Relaxed structures from a DFT study of gaseous MoH2Cl2; name: dichlorodihydridomolybdenum

They can include metastable forms and fragments. An ion may have rearranged or come apart. Learned potentials proposed many of the starting structures.

The neutral form of MoH2Cl2 (2 Cl, 2 H and 1 Mo atoms, triplet), relaxed in ωB97X-D3(BJ):
5
pbc="F F F"
Mo 0.001 -0.002 -0.006
H 0.416 -1.619 -0.084
H 0.093 0.421 -1.62
Cl 1.617 1.077 1.078
Cl -2.127 0.123 0.632

The cation of MoH2Cl2 (2 Cl, 2 H and 1 Mo atoms, charge +1, quartet), relaxed in ωB97X-D3(BJ):
5
pbc="F F F"
Mo -0.142 0.68 -0.001
H 0.227 -1.121 -0.761
H 0.408 -0.673 -1.381
Cl 1.566 1.063 1.302
Cl -2.058 0.051 0.842

The anion of MoH2Cl2 (2 Cl, 2 H and 1 Mo atoms, charge -1, quartet), relaxed in ωB97X-D3(BJ):
5
pbc="F F F"
Mo -0.041 0.097 0.139
H 0.393 -1.541 0.008
H 0.048 0.495 -1.511
Cl 2.01 1.038 0.941
Cl -2.411 -0.089 0.423
